Relaxed point defects in ErTaO4 (P2/c)

Each is one defect in a periodic cell, named by the atoms that it adds and removes. Nearby atoms may have rearranged, and its site needn't be the most stable one. Unless it was free, the lattice is the bulk crystal's, which may come from another functional.

Ta in place of one O atom (Er16O63Ta17, charge +7), loosely relaxed in r2SCAN:
96
Lattice="0 10.8075 0 -10.1515 5.4037 0.0054 -1.1555 5.4037 10.4645" pbc="T T T"
O -1.295 3.017 0.009
O -3.66 7.824 0.014
O -6.387 13.786 0.044
O -1.306 8.45 0.151
O -3.848 5.084 0.43
O -8.932 4.969 0.46
O -9.02 10.341 0.572
O -3.818 10.382 0.583
Er -10.133 6.801 0.883
Ta -7.373 9.607 0.959
Ta -2.645 3.899 1.149
Er -0.159 6.619 1.212
Er -5.24 6.717 1.237
Er -5.127 12.158 1.291
Ta -7.708 14.625 1.283
Ta -2.698 9.095 1.364
O -1.381 4.828 2.113
O -6.639 5.114 2.116
O -6.683 10.736 2.308
O -1.912 7.477 2.513
O -7.047 8.185 2.5
O -4.107 8.446 2.624
O -1.292 10.05 2.605
O -8.943 13.874 2.57
O -3.742 13.909 2.562
O -9.05 6.274 2.732
O -6.503 13.306 2.669
O -1.33 12.817 2.874
O -4.214 5.784 2.98
O -4.109 11.323 3.146
O -9.349 11.443 3.219
Ta -0.438 11.243 3.835
Ta -7.826 7.191 3.935
Er -0.443 8.168 3.938
Ta -7.786 12.382 3.857
Er -5.53 15.024 3.862
Er -0.551 4.332 4.045
Ta -3.268 6.973 4.006
Er -5.457 9.697 3.986
Ta -3.126 12.644 3.985
O -6.776 5.921 4.697
O -1.673 6.103 4.7
O -9.563 7.437 4.919
O -6.83 11.203 4.891
O -1.938 11.46 4.999
O -7.033 13.919 5.145
O -9.66 15.509 5.139
O -4.529 7.91 5.153
O -4.424 13.378 5.171
O -7.195 8.525 5.261
O -2.097 8.514 5.27
O -2.025 14.039 5.304
O -9.152 12.882 5.37
O -4.245 5.274 5.562
O -4.408 10.521 5.743
O -9.619 10.258 5.841
Ta -8.355 14.55 6.445
Er -5.796 6.737 6.601
Ta -3.281 9.286 6.573
Er -5.76 12.156 6.59
Ta -3.317 14.775 6.569
Ta -8.309 9.284 6.681
Er -10.867 12.066 6.719
Er -0.839 12.241 6.798
O -7.238 15.835 7.254
O -2.097 5.066 7.425
O -2.096 10.473 7.408
O -7.205 10.507 7.463
O -9.696 13.897 7.709
O -4.607 8.454 7.79
O -7.306 13.274 7.784
O -4.607 13.901 7.767
O -7.285 7.809 7.939
O -2.212 7.838 7.926
O -9.662 19.227 7.851
O -2.248 13.289 7.989
O -4.742 11.287 8.349
O -9.764 16.626 8.31
O -4.727 16.637 8.295
O -9.804 11.271 8.444
Ta -3.552 7.062 9.121
Ta -8.533 12.476 9.103
Er -11.154 14.961 9.103
Er -6.017 14.987 9.06
Er -6.075 9.564 9.16
Ta -3.559 12.45 9.19
Er -1.044 14.935 9.199
Ta -8.638 17.871 9.166
O -2.439 11.178 9.994
O -7.439 11.252 9.973
O -2.444 16.603 9.997
O -7.644 16.445 10.168
O -4.85 7.834 10.385
O -9.746 13.356 10.395
O -7.354 13.857 10.411
O -9.947 18.558 10.394

Ta in place of one O atom (Er16O63Ta17, charge -1), loosely relaxed in r2SCAN:
96
Lattice="0 10.8075 0 -10.1515 5.4037 0.0054 -1.1555 5.4037 10.4645" pbc="T T T"
O -3.697 2.298 0.011
O -1.349 3.012 0.033
O -6.449 8.408 0.028
O -1.338 8.429 0.019
O -6.402 13.84 0.064
O -3.908 4.923 0.462
O -8.991 10.339 0.536
O -3.837 10.35 0.515
O -8.951 15.782 0.516
Er -0.138 1.234 1.229
Er -0.159 6.7 1.198
Ta -2.708 3.761 1.278
Er -5.194 6.656 1.272
Ta -7.789 9.138 1.331
Ta -2.621 9.179 1.315
Er -5.213 12.05 1.305
Ta -7.72 14.628 1.315
O -1.541 5.013 2.029
O -6.601 10.405 2.073
O -6.682 5.114 2.235
O -1.458 10.365 2.154
O -1.68 2.261 2.594
O -6.528 7.894 2.613
O -9.115 8.394 2.58
O -3.954 8.495 2.596
O -3.994 13.866 2.613
O -9.015 13.973 2.615
O -1.603 7.752 2.651
O -6.646 13.255 2.66
O -9.134 11.387 2.963
O -4.169 5.861 3.118
O -4.147 11.209 3.107
O -9.28 16.723 3.191
Ta -7.729 6.919 3.855
Ta -3.035 7.131 3.921
Er -5.542 9.555 3.891
Er -10.576 10.135 3.944
Ta -7.987 12.523 3.907
Ta -3.041 12.461 3.931
Er -10.552 14.946 3.982
Er -5.466 14.944 3.983
Ta -10.272 7.482 4.232
O -6.85 11.229 4.633
O -1.65 11.425 4.821
O -1.887 6.01 4.863
O -6.809 16.453 4.879
O -9.392 13.188 5.149
O -1.942 14.001 5.074
O -4.346 7.777 5.218
O -6.97 8.324 5.199
O -2.003 8.59 5.217
O -4.329 13.181 5.202
O -6.986 13.784 5.307
O -4.408 10.407 5.704
O -9.508 10.524 5.788
O -9.568 15.683 5.848
O -4.41 15.78 5.77
Ta -8.636 8.858 6.186
Er -5.931 11.921 6.545
Ta -3.22 14.552 6.514
Er -5.828 6.637 6.593
Ta -3.307 9.165 6.556
Er -10.832 12.087 6.629
Ta -8.308 14.536 6.575
Er -10.831 17.327 6.879
O -7.19 10.296 7.245
O -2.034 4.926 7.343
O -2.111 10.301 7.428
O -7.161 15.739 7.421
O -4.615 8.407 7.829
O -9.665 13.777 7.82
O -4.561 13.859 7.841
O -9.694 19.128 7.828
O -7.294 7.699 7.898
O -2.245 7.719 7.879
O -7.28 13.139 7.921
O -2.243 13.142 7.856
O -4.767 11.208 8.332
O -9.858 11.22 8.436
O -4.749 16.611 8.373
O -9.732 16.511 8.522
Er -6.228 9.536 8.984
Ta -3.604 12.429 9.121
Er -11.134 20.311 9.141
Ta -3.57 7.008 9.163
Ta -8.615 12.406 9.166
Er -11.163 14.87 9.211
Er -6.077 14.919 9.184
Ta -8.57 17.844 9.187
O -2.368 11.242 9.906
O -7.483 11.18 10.024
O -7.378 16.634 9.992
O -2.381 16.591 9.953
O -4.874 13.145 10.44
O -9.966 13.166 10.412
O -9.931 18.595 10.451

Ta in place of one O atom (Er16O63Ta17, charge -3), loosely relaxed in r2SCAN:
96
Lattice="0 10.8075 0 -10.1515 5.4037 0.0054 -1.1555 5.4037 10.4645" pbc="T T T"
O -1.365 3.047 0.029
O -3.732 7.793 0.005
O -6.44 8.457 0.049
O -1.347 8.481 0.069
O -6.434 13.865 0.056
O -3.904 5.014 0.481
O -3.84 10.392 0.489
O -8.942 15.765 0.461
O -9.01 10.318 0.584
Er -10.214 6.626 1.142
Ta -2.736 3.799 1.301
Er -5.251 6.705 1.34
Ta -2.661 9.227 1.344
Er -10.289 12.081 1.278
Er -5.23 12.096 1.301
Ta -7.745 14.598 1.32
Ta -7.785 9.107 1.386
O -6.576 5.011 2.1
O -1.529 5.032 2.061
O -6.619 10.439 2.065
O -1.459 10.439 2.159
O -9.233 8.244 2.535
O -9.087 13.823 2.542
O -4.134 13.882 2.549
O -1.806 2.447 2.592
O -3.971 8.441 2.593
O -1.606 7.792 2.671
O -6.677 7.896 2.669
O -6.711 13.225 2.659
O -4.149 11.161 3.017
O -4.167 5.845 3.116
O -9.163 11.27 3.054
O -9.185 16.552 3.202
Ta -2.958 7.029 3.932
Er -5.532 9.552 3.861
Er -10.457 9.751 3.943
Ta -0.486 12.326 3.903
Ta -8.008 12.465 3.914
Ta -3.108 12.456 3.921
Er -10.556 14.831 3.946
Er -5.559 15.035 3.973
Ta -8.003 7.301 4.215
O -1.802 5.814 4.738
O -6.839 11.236 4.678
O -6.838 16.606 4.807
O -1.921 11.116 4.889
O -9.369 13.159 5.164
O -1.843 13.743 5.215
O -4.188 7.704 5.254
O -1.862 8.392 5.305
O -4.36 13.202 5.256
O -7.012 13.828 5.286
O -6.612 8.477 5.405
O -4.41 10.371 5.712
O -9.576 10.4 5.794
O -9.586 15.73 5.785
O -4.39 15.77 5.755
Ta -8.352 8.986 6.344
Er -5.86 6.689 6.519
Ta -3.221 9.177 6.518
Er -5.859 11.978 6.55
Ta -3.222 14.513 6.494
Ta -8.326 14.592 6.544
Er -10.852 12.035 6.553
Er -10.879 17.396 6.747
O -2.038 4.924 7.308
O -7.119 10.387 7.299
O -7.195 15.797 7.405
O -2.071 10.323 7.453
O -4.519 8.508 7.847
O -9.645 13.815 7.795
O -9.684 19.137 7.776
O -2.193 7.72 7.886
O -7.249 13.201 7.904
O -2.229 13.172 7.915
O -4.54 13.913 7.872
O -7.216 7.819 7.985
O -9.83 11.244 8.407
O -4.737 11.277 8.351
O -4.771 16.683 8.362
O -9.761 16.553 8.459
Ta -3.57 7.067 9.139
Er -6.151 9.576 9.062
Ta -8.592 12.444 9.128
Ta -8.59 17.871 9.138
Er -11.141 20.313 9.1
Ta -3.588 12.477 9.184
Er -11.146 14.911 9.211
Er -6.088 14.977 9.169
O -2.389 5.805 9.906
O -2.358 11.279 9.944
O -7.439 11.255 9.985
O -7.4 16.669 9.966
O -4.883 7.779 10.439
O -9.932 13.188 10.382
O -9.946 18.573 10.412

Ta in place of one O atom (Er16O63Ta17, charge +2, atomic moments summing to 0.9 μB), loosely relaxed in r2SCAN:
96
Lattice="0 10.8075 0 -10.1515 5.4037 0.0054 -1.1555 5.4037 10.4645" pbc="T T T"
O -6.473 8.479 0.012
O -1.353 2.991 0.079
O -1.351 8.436 0.062
O -6.415 13.884 0.082
O -8.929 4.985 0.46
O -3.89 4.968 0.465
O -3.855 10.394 0.51
O -9 10.344 0.574
Er -0.133 1.211 1.169
Er -5.184 6.69 1.249
Er -0.144 6.716 1.248
Ta -2.7 3.798 1.272
Ta -7.777 9.161 1.347
Ta -2.657 9.208 1.318
Er -5.219 12.073 1.307
Ta -7.746 14.632 1.318
O -1.544 5.04 2.052
O -6.62 10.426 2.112
O -1.485 10.406 2.145
O -6.746 5.163 2.279
O -9.056 13.861 2.541
O -6.554 7.872 2.558
O -3.97 8.479 2.602
O -3.944 13.83 2.596
O -1.56 2.388 2.746
O -1.623 7.773 2.683
O -9.068 8.337 2.689
O -6.65 13.273 2.683
O -4.179 5.84 3.096
O -4.15 11.225 3.115
O -9.195 11.322 3.075
O -9.213 16.557 3.071
Ta -7.659 6.812 3.756
Er -0.456 4.513 3.884
Ta -3.035 7.079 3.922
Er -0.448 9.4 3.917
Er -5.528 9.562 3.914
Ta -7.99 12.499 3.919
Ta -3.047 12.46 3.941
Er -5.468 14.938 3.97
Ta -10.291 17.908 4.161
O -6.85 11.246 4.701
O -1.841 5.897 4.777
O -1.703 11.249 4.75
O -6.77 16.48 4.903
O -7.086 8.318 5.143
O -4.359 7.782 5.192
O -9.389 13.193 5.163
O -4.316 13.186 5.194
O -1.97 8.46 5.286
O -7.013 13.834 5.298
O -1.854 13.784 5.256
O -4.376 4.966 5.748
O -9.521 10.366 5.743
O -4.411 10.408 5.714
O -9.524 15.866 5.685
Ta -8.4 9.048 6.447
Er -5.848 12.044 6.55
Ta -8.36 14.623 6.534
Ta -3.215 14.552 6.547
Er -5.782 6.633 6.606
Ta -3.295 9.164 6.554
Er -10.876 12.095 6.586
Er -0.787 11.997 6.886
O -7.163 10.276 7.241
O -2.041 4.956 7.334
O -2.113 10.331 7.42
O -7.192 15.775 7.415
O -4.615 8.414 7.811
O -4.584 13.841 7.803
O -9.684 13.863 7.781
O -9.692 19.167 7.783
O -2.24 7.738 7.907
O -7.301 7.753 7.888
O -7.312 13.151 7.871
O -2.245 13.201 7.951
O -4.777 11.23 8.346
O -9.811 11.242 8.357
O -4.74 16.61 8.363
O -9.766 16.562 8.481
Er -6.134 9.537 9.096
Ta -8.62 12.45 9.146
Er -11.155 20.334 9.142
Ta -3.577 7.021 9.162
Er -1.02 9.49 9.216
Ta -3.606 12.436 9.172
Er -6.091 14.941 9.172
Ta -8.59 17.848 9.191
O -2.387 11.234 9.943
O -2.389 16.592 9.94
O -7.456 11.23 9.974
O -7.403 16.665 9.997
O -4.891 7.778 10.428
O -9.969 13.178 10.422
O -4.901 13.194 10.43
O -9.934 18.603 10.423

Ta in place of one O atom (Er16O63Ta17, charge +4, atomic moments summing to 0.9 μB), loosely relaxed in r2SCAN:
96
Lattice="0 10.8075 0 -10.1515 5.4037 0.0054 -1.1555 5.4037 10.4645" pbc="T T T"
O -1.351 2.967 0.118
O -1.339 8.416 0.081
O -6.459 8.453 0.058
O -6.402 13.869 0.072
O -3.895 5.02 0.433
O -8.911 4.991 0.463
O -3.851 10.403 0.492
O -9.004 10.331 0.601
Er -0.144 1.222 1.183
Ta -2.709 3.853 1.222
Er -5.184 6.73 1.228
Er -0.144 6.712 1.258
Ta -2.648 9.216 1.296
Er -5.204 12.08 1.265
Ta -7.76 14.593 1.29
Ta -7.774 9.16 1.362
O -1.538 5.035 2.052
O -6.608 10.443 2.09
O -1.52 10.42 2.156
O -6.762 5.192 2.257
O -9.052 13.845 2.531
O -3.966 8.496 2.574
O -3.788 13.829 2.612
O -1.641 7.773 2.693
O -6.511 7.906 2.662
O -9.034 8.27 2.687
O -6.622 13.294 2.683
O -1.369 2.311 2.91
O -9.291 16.512 3.031
O -4.178 5.847 3.07
O -4.112 11.249 3.078
O -9.205 11.326 3.112
Ta -7.62 6.633 3.585
Er -5.447 9.655 3.835
Er -0.504 4.509 3.863
Ta -3.078 7.104 3.923
Er -0.474 9.385 3.889
Ta -2.968 12.417 3.945
Ta -7.981 12.517 3.917
Er -5.398 14.925 3.974
Ta -10.1 17.892 4.297
O -6.856 11.234 4.7
O -1.867 5.916 4.762
O -1.596 11.264 4.75
O -6.664 16.513 4.855
O -4.479 7.846 5.148
O -8.131 7.966 5.137
O -4.218 13.208 5.167
O -9.387 13.258 5.153
O -2.029 8.471 5.29
O -6.999 13.852 5.296
O -1.707 13.743 5.357
O -9.427 16.034 5.641
O -9.596 10.393 5.743
O -4.348 10.479 5.661
O -4.328 4.965 5.755
Er -5.815 12.095 6.534
Ta -8.365 14.654 6.517
Er -0.747 6.718 6.575
Ta -8.481 9.182 6.596
Ta -3.342 9.174 6.553
Ta -3.172 14.548 6.568
Er -5.755 6.57 6.652
Er -0.868 11.944 6.945
O -7.096 10.281 7.203
O -2.027 4.968 7.355
O -2.147 10.314 7.449
O -7.178 15.78 7.403
O -9.695 13.894 7.748
O -4.643 8.381 7.778
O -4.577 13.826 7.775
O -9.748 19.173 7.807
O -2.253 7.74 7.928
O -7.318 7.774 7.881
O -7.323 13.174 7.86
O -2.248 13.206 7.999
O -9.756 11.217 8.314
O -4.765 11.213 8.309
O -4.716 16.579 8.377
O -9.778 16.563 8.499
Er -6.115 9.535 9.096
Ta -8.614 12.454 9.14
Ta -3.568 7.01 9.173
Er -1.02 9.467 9.241
Ta -3.618 12.412 9.18
Er -6.085 14.919 9.172
Er -1.027 14.942 9.172
Ta -8.572 17.835 9.191
O -7.446 11.234 9.95
O -2.411 11.202 9.964
O -7.397 16.646 9.982
O -2.395 16.583 9.963
O -4.9 7.822 10.395
O -9.97 13.18 10.403
O -4.904 13.205 10.405
O -9.914 18.601 10.439

Ta in place of one O atom (Er16O63Ta17, charge +6, atomic moments summing to 0.9 μB), loosely relaxed in r2SCAN:
96
Lattice="0 10.8075 0 -10.1515 5.4037 0.0054 -1.1555 5.4037 10.4645" pbc="T T T"
O -1.292 2.993 0.036
O -3.645 7.809 0.036
O -6.379 13.76 0.038
O -1.292 8.448 0.149
O -3.836 5.044 0.465
O -3.826 10.397 0.532
O -8.926 15.724 0.459
O -9.004 10.325 0.567
Er -10.148 6.726 0.862
Ta -7.353 9.582 0.947
Ta -2.638 3.858 1.199
Er -5.221 6.714 1.233
Er -10.283 12.018 1.292
Er -5.141 12.135 1.297
Ta -7.7 14.561 1.275
Ta -2.642 9.193 1.356
O -1.435 4.895 2.132
O -6.634 5.055 2.096
O -6.56 10.649 2.257
O -1.318 10.292 2.396
O -6.942 8.145 2.488
O -9.006 13.745 2.506
O -1.782 7.593 2.605
O -4.023 8.509 2.621
O -3.824 13.927 2.587
O -9 6.339 2.712
O -6.577 13.26 2.674
O -1.399 2.17 2.828
O -4.245 5.843 3.039
O -4.099 11.318 3.135
O -9.211 11.2 3.182
Ta -10.563 16.878 3.84
Ta -7.778 7.238 3.928
Er -0.443 8.691 3.926
Ta -7.891 12.371 3.888
Er -5.558 15.012 3.882
Er -0.563 4.307 4.042
Ta -3.172 7.019 3.963
Er -5.426 9.699 3.977
Ta -3.162 12.658 3.989
O -6.78 5.938 4.691
O -1.816 5.933 4.742
O -9.531 7.604 4.883
O -6.814 11.24 4.868
O -1.955 11.435 4.955
O -4.458 7.886 5.167
O -9.281 12.97 5.243
O -4.469 13.328 5.177
O -7.092 13.962 5.162
O -2.033 8.424 5.343
O -7.136 8.552 5.264
O -2.042 13.971 5.328
O -9.593 15.729 5.312
O -4.403 5.144 5.661
O -9.608 10.299 5.834
O -4.405 10.489 5.763
Ta -8.383 14.626 6.456
Er -5.786 6.717 6.597
Er -0.751 6.675 6.635
Ta -3.291 9.235 6.586
Er -5.773 12.134 6.615
Ta -3.325 14.737 6.584
Ta -8.322 9.274 6.657
Er -0.852 12.179 6.799
O -7.236 15.857 7.308
O -2.11 5.051 7.416
O -2.099 10.433 7.405
O -7.217 10.485 7.461
O -9.708 13.886 7.695
O -4.619 8.441 7.805
O -7.316 13.26 7.781
O -4.598 13.857 7.798
O -9.67 19.194 7.81
O -7.289 7.806 7.928
O -2.226 7.816 7.947
O -2.236 13.254 8.003
O -9.773 16.594 8.315
O -4.743 16.634 8.31
O -9.828 11.267 8.414
O -4.741 11.264 8.379
Ta -3.567 7.042 9.136
Er -1.007 9.533 9.12
Ta -8.546 12.454 9.083
Er -6.011 14.961 9.061
Ta -8.632 17.837 9.141
Er -6.074 9.559 9.174
Ta -3.552 12.434 9.225
Er -1.035 14.907 9.169
O -7.435 11.244 9.967
O -2.4 11.182 10.011
O -2.45 16.564 9.96
O -7.648 16.428 10.152
O -4.85 7.82 10.404
O -9.756 13.316 10.392
O -7.356 13.833 10.389
O -9.935 18.526 10.367

Ta in place of one O atom (Er16O63Ta17, charge -2, atomic moments summing to 0.7 μB), loosely relaxed in r2SCAN:
96
Lattice="0 10.8075 0 -10.1515 5.4037 0.0054 -1.1555 5.4037 10.4645" pbc="T T T"
O -1.366 3.041 0.038
O -6.45 8.454 0.049
O -6.434 13.86 0.045
O -1.351 8.477 0.068
O -8.936 4.968 0.462
O -3.903 5.005 0.471
O -3.837 10.394 0.5
O -9.007 10.334 0.579
Er -10.218 6.627 1.155
Ta -2.732 3.8 1.299
Er -5.242 6.695 1.32
Er -0.142 6.694 1.266
Ta -2.651 9.228 1.344
Er -5.223 12.09 1.304
Ta -7.744 14.603 1.315
Ta -7.795 9.125 1.383
O -6.573 5.013 2.1
O -1.529 5.032 2.065
O -6.601 10.426 2.068
O -1.464 10.442 2.17
O -9.238 8.248 2.541
O -9.078 13.841 2.547
O -1.785 2.426 2.596
O -3.97 8.452 2.593
O -4.11 13.878 2.556
O -1.601 7.797 2.671
O -6.67 7.879 2.66
O -6.699 13.225 2.658
O -4.158 11.172 3.046
O -9.156 11.285 3.045
O -4.162 5.849 3.109
O -9.163 16.575 3.191
Ta -2.961 7.039 3.924
Er -5.524 9.558 3.875
Er -10.469 9.793 3.928
Ta -0.444 12.372 3.941
Ta -8.001 12.477 3.914
Ta -3.093 12.455 3.927
Er -10.552 14.849 3.954
Er -5.55 15.027 3.963
Ta -7.957 7.287 4.139
O -1.802 5.834 4.743
O -6.853 11.224 4.688
O -6.846 16.611 4.818
O -1.893 11.138 4.885
O -4.201 7.712 5.242
O -9.367 13.166 5.169
O -4.357 13.2 5.236
O -1.841 13.755 5.218
O -1.875 8.411 5.305
O -7.006 13.828 5.287
O -6.646 8.401 5.412
O -4.419 10.368 5.718
O -4.387 15.766 5.749
O -9.574 10.409 5.798
O -9.581 15.744 5.79
Ta -8.351 9.034 6.342
Er -5.807 6.653 6.54
Ta -3.238 9.165 6.528
Er -5.854 11.997 6.545
Ta -3.221 14.514 6.502
Ta -8.328 14.59 6.546
Er -10.861 12.055 6.562
Er -0.76 11.981 6.774
O -2.043 4.927 7.308
O -7.139 10.359 7.279
O -7.178 15.784 7.402
O -2.094 10.32 7.459
O -9.679 19.141 7.75
O -4.543 8.474 7.838
O -9.653 13.824 7.801
O -4.559 13.887 7.849
O -2.206 7.72 7.893
O -7.244 7.781 7.942
O -7.266 13.184 7.894
O -2.24 13.178 7.925
O -4.754 11.261 8.348
O -9.833 11.247 8.403
O -4.752 16.654 8.375
O -9.763 16.558 8.462
Er -6.15 9.557 9.064
Ta -8.602 12.449 9.137
Ta -8.589 17.867 9.149
Er -11.138 20.317 9.105
Ta -3.567 7.054 9.153
Ta -3.602 12.464 9.182
Er -11.153 14.91 9.217
Er -6.087 14.964 9.179
O -2.369 11.274 9.948
O -2.382 16.607 9.918
O -7.439 11.248 9.969
O -7.398 16.666 9.968
O -4.887 7.78 10.435
O -9.945 13.194 10.389
O -9.954 18.588 10.404
O -4.894 13.198 10.46

Ta in place of one Er atom (Er15O64Ta17, charge +1, atomic moments summing to 0.8 μB), loosely relaxed in r2SCAN:
96
Lattice="0 10.8075 0 -10.1515 5.4037 0.0054 -1.1555 5.4037 10.4645" pbc="T T T"
O -8.861 7.647 0.036
O -6.504 8.47 0.006
O -1.362 8.45 0.02
O -6.431 13.862 0.045
O -1.267 2.992 0.109
O -3.853 4.969 0.511
O -8.95 10.368 0.476
O -3.838 10.402 0.487
O -9.029 15.824 0.618
Ta -2.656 3.767 1.305
Ta -10.293 6.651 1.314
Er -5.218 6.664 1.323
Er -0.145 6.661 1.307
Ta -7.784 9.171 1.314
Ta -2.674 9.181 1.299
Er -5.22 12.068 1.298
Ta -7.767 14.584 1.321
O -1.412 10.419 2.004
O -6.604 4.998 2.135
O -1.492 4.964 2.145
O -6.586 10.373 2.108
O -9.175 8.393 2.51
O -1.577 2.242 2.585
O -4.009 8.458 2.576
O -6.708 13.193 2.649
O -9.079 13.854 2.602
O -3.936 13.872 2.613
O -6.752 7.781 2.654
O -1.635 7.798 2.658
O -4.17 5.85 3.126
O -9.209 11.224 3.104
O -4.148 11.238 3.105
O -9.375 16.711 3.064
Ta -8.074 7.03 3.905
Ta -2.97 7.046 3.93
Er -5.514 9.549 3.924
Er -0.444 9.538 3.921
Er -10.569 9.551 3.946
Ta -8.043 12.445 3.93
Ta -2.951 12.43 3.911
Er -5.503 14.943 3.928
O -1.791 5.835 4.738
O -6.855 11.241 4.726
O -1.786 11.213 4.72
O -6.91 16.63 4.718
O -9.384 7.774 5.174
O -4.305 7.759 5.203
O -7.018 8.431 5.248
O -9.375 13.155 5.208
O -4.292 13.158 5.188
O -1.926 13.845 5.247
O -1.934 8.44 5.279
O -7.005 13.847 5.277
O -9.516 10.38 5.741
O -4.454 10.368 5.737
O -9.508 15.775 5.715
O -4.456 15.772 5.738
Er -5.798 6.655 6.542
Er -0.725 6.658 6.55
Ta -8.326 9.169 6.539
Ta -3.269 9.17 6.546
Er -5.797 12.073 6.542
Ta -3.261 14.566 6.534
Er -10.87 17.466 6.536
Ta -8.335 14.566 6.551
O -7.143 10.368 7.348
O -2.08 10.38 7.345
O -7.14 15.772 7.346
O -2.089 4.968 7.37
O -4.576 8.432 7.838
O -9.67 13.846 7.839
O -4.591 13.848 7.808
O -9.662 19.249 7.807
O -7.292 7.759 7.881
O -2.213 7.772 7.909
O -7.304 13.156 7.894
O -2.222 13.155 7.876
O -9.805 16.644 8.348
O -9.812 11.214 8.368
O -4.741 11.241 8.358
O -4.686 16.629 8.366
Er -1.029 9.552 9.139
Ta -3.523 7.03 9.179
Er -6.082 9.548 9.161
Ta -8.643 12.43 9.173
Ta -3.553 12.446 9.154
Er -6.093 14.945 9.157
Ta -8.626 17.854 9.155
Er -11.154 20.347 9.165
O -2.225 5.904 10.027
O -7.447 11.238 9.982
O -2.387 11.226 9.981
O -7.425 16.659 9.959
O -4.845 7.781 10.429
O -4.889 13.194 10.435
O -9.963 18.607 10.426
